Relaxed structures: F-43m TiNiSn(110) on Imma BaPbO3(001)

2 cells of TiNiSn(110) on 1 of BaPbO3(001), with [001] along [100]; the film is strained by +2.3% and +2.1% in the plane and −1.6% along its normal. The learned potential PET-MAD placed the film on the substrate, for up to three pairs of terminations. DFT then relaxed up to 6 Å on each side of the interface, with the rest of the substrate held and the rest of the film rigid, and the same atoms of each slab alone.

The interface (16 Ba, 22 Ni, 48 O, 16 Pb, 22 Sn and 22 Ti atoms), relaxed in r2SCAN+rVV10:
146
Lattice="6.0281 0 0 0 8.5071 0 0 0 60.48" pbc="T T F"
O 4.826 0.058 7.17
O 4.829 4.186 7.173
O 2.594 6.374 7.844
Ba 6.019 2.122 8.208
Ba 5.963 6.376 8.173
Pb 3.123 4.3 8.288
Pb 3.123 8.456 8.288
O 2.725 2.124 8.433
O 1.393 4.437 9.573
O 1.394 8.315 9.569
O 4.35 4.567 10.032
O 4.35 8.187 10.031
O 5.973 2.124 10.875
Pb 6.024 0.002 11.315
Ba 3.015 2.124 11.308
Pb 6.024 4.249 11.316
Ba 2.928 6.376 11.342
O 0.153 6.38 11.683
O 1.507 0.311 12.85
O 4.521 0.311 12.85
O 1.507 3.943 12.85
O 4.521 3.943 12.85
O 3.014 6.38 13.971
Pb 3.014 0 14.378
Ba 0 2.127 14.351
Pb 3.014 4.253 14.378
Ba 0 6.38 14.405
O 3.014 2.127 14.784
O 1.507 4.564 15.905
O 4.521 4.564 15.905
O 1.507 8.196 15.905
O 4.521 8.196 15.905
O 0 2.127 17.026
Pb 0 0 17.433
Pb 0 4.253 17.433
Ba 3.014 6.38 17.406
Ba 3.014 2.127 17.46
O 0 6.38 17.839
O 1.507 0.311 18.96
O 4.521 0.311 18.96
O 1.507 3.943 18.96
O 4.521 3.943 18.96
O 3.014 6.38 20.082
Pb 3.014 0 20.488
Ba 0 2.127 20.461
Pb 3.014 4.253 20.488
Ba 0 6.38 20.515
O 3.014 2.127 20.894
O 1.507 4.564 22.016
O 4.521 4.564 22.016
O 1.507 8.196 22.016
O 4.521 8.196 22.016
O 0 2.127 23.137
Pb 0 0 23.543
Pb 0 4.253 23.543
Ba 3.014 6.38 23.516
Ba 3.014 2.127 23.57
O 0 6.38 23.95
O 1.507 0.311 25.071
O 4.521 0.311 25.071
O 1.507 3.943 25.071
O 4.521 3.943 25.071
O 3.107 6.38 26.271
Ba 0.008 2.126 26.518
Ba 6.002 6.379 26.535
Pb 3.009 4.255 26.578
Pb 3.009 8.503 26.578
O 2.971 2.126 26.987
O 1.502 4.616 28.156
O 1.502 8.142 28.157
O 4.452 4.492 28.253
O 4.452 8.266 28.254
O 0.153 2.125 29.318
Ba 3.023 2.122 29.525
Ba 2.98 6.377 29.553
Pb 0.014 0.003 29.699
Pb 0.014 4.247 29.699
O 2.71 0.15 31.354
O 2.712 4.092 31.354
O 1.341 6.373 31.966
Ti 1.447 4.537 32.586
Ti 1.446 8.21 32.587
Sn 4.4 0.026 32.806
Ni 5.733 2.117 32.758
Sn 4.402 4.21 32.807
Ni 5.637 6.372 32.891
Sn 1.285 2.119 34.664
Ti 4.246 2.118 34.724
Ni 2.704 4.28 34.737
Ti 4.149 6.372 34.742
Ni 2.703 8.464 34.737
Sn 1.191 6.372 34.938
Ti 1.197 0.034 36.821
Sn 4.231 0.001 36.811
Ni 5.74 2.118 36.786
Ti 1.197 4.202 36.821
Sn 4.231 4.235 36.811
Ni 5.666 6.372 36.879
Sn 1.214 2.118 38.864
Ti 4.207 2.118 38.865
Ni 2.693 4.245 38.865
Sn 1.214 6.371 38.864
Ti 4.207 6.372 38.865
Ni 2.693 8.498 38.865
Ni 5.707 2.118 40.915
Ti 1.193 4.245 40.915
Sn 4.228 4.244 40.914
Ni 5.707 6.371 40.915
Ti 1.193 8.499 40.915
Sn 4.228 8.498 40.914
Sn 1.214 2.118 42.964
Ti 4.207 2.118 42.965
Ni 2.693 4.245 42.965
Sn 1.214 6.371 42.964
Ti 4.207 6.372 42.965
Ni 2.693 8.498 42.965
Ni 5.707 2.118 45.015
Ti 1.193 4.245 45.015
Sn 4.228 4.244 45.014
Ni 5.707 6.371 45.015
Ti 1.193 8.499 45.015
Sn 4.228 8.498 45.014
Sn 1.214 2.118 47.065
Ti 4.207 2.118 47.066
Ni 2.693 4.245 47.066
Sn 1.214 6.371 47.065
Ti 4.207 6.372 47.066
Ni 2.693 8.498 47.066
Ni 5.704 2.117 49.095
Ti 1.198 4.246 49.091
Sn 4.231 4.245 49.113
Ni 5.704 6.37 49.095
Ti 1.198 8.499 49.091
Sn 4.231 8.498 49.113
Sn 1.232 2.119 51.112
Sn 1.232 6.373 51.112
Ti 4.21 2.12 51.18
Ni 2.68 4.245 51.159
Ti 4.21 6.374 51.18
Ni 2.68 8.499 51.159
Ti 1.074 4.248 53.042
Ti 1.074 8.502 53.042
Ni 5.654 2.122 53.058
Ni 5.654 6.375 53.058
Sn 4.198 4.249 53.289
Sn 4.198 8.502 53.289

The strained slab of F-43m TiNiSn(110) alone (22 Ni, 22 Sn and 22 Ti atoms), relaxed in r2SCAN+rVV10:
66
Lattice="6.0281 0 0 0 8.5071 0 0 0 34.56" pbc="T T F"
Sn 4.14 4.242 6.908
Sn 4.14 8.495 6.908
Ni 5.683 2.115 7.192
Ti 1.093 4.242 7.183
Ni 5.683 6.368 7.192
Ti 1.093 8.495 7.183
Ti 4.212 2.115 9.041
Ti 4.212 6.368 9.041
Sn 1.231 2.115 9.135
Ni 2.642 4.242 9.07
Sn 1.231 6.368 9.135
Ni 2.642 8.495 9.07
Ni 5.688 2.115 11.145
Ti 1.161 4.241 11.143
Sn 4.206 4.242 11.118
Ni 5.688 6.368 11.145
Ti 1.161 8.495 11.143
Sn 4.206 8.495 11.118
Sn 1.199 2.114 13.179
Ti 4.192 2.115 13.18
Ni 2.678 4.241 13.18
Sn 1.199 6.368 13.179
Ti 4.192 6.368 13.18
Ni 2.678 8.495 13.18
Ni 5.693 2.114 15.23
Ti 1.178 4.242 15.23
Sn 4.213 4.241 15.229
Ni 5.693 6.368 15.23
Ti 1.178 8.495 15.23
Sn 4.213 8.495 15.229
Sn 1.199 2.114 17.279
Ti 4.192 2.115 17.28
Ni 2.678 4.241 17.28
Sn 1.199 6.368 17.279
Ti 4.192 6.368 17.28
Ni 2.678 8.495 17.28
Ni 5.693 2.114 19.331
Ti 1.178 4.242 19.33
Sn 4.213 4.241 19.33
Ni 5.693 6.368 19.331
Ti 1.178 8.495 19.33
Sn 4.213 8.495 19.33
Sn 1.199 2.114 21.38
Ti 4.192 2.115 21.381
Ni 2.678 4.241 21.381
Sn 1.199 6.368 21.38
Ti 4.192 6.368 21.381
Ni 2.678 8.495 21.381
Ni 5.689 2.114 23.41
Ti 1.184 4.242 23.406
Sn 4.217 4.242 23.428
Ni 5.689 6.367 23.41
Ti 1.184 8.496 23.406
Sn 4.217 8.495 23.428
Sn 1.217 2.116 25.428
Sn 1.217 6.369 25.428
Ti 4.195 2.117 25.495
Ni 2.666 4.242 25.474
Ti 4.195 6.37 25.495
Ni 2.666 8.495 25.474
Ni 5.64 2.118 27.373
Ti 1.06 4.245 27.357
Ni 5.64 6.372 27.373
Ti 1.06 8.498 27.357
Sn 4.183 4.245 27.604
Sn 4.183 8.499 27.604
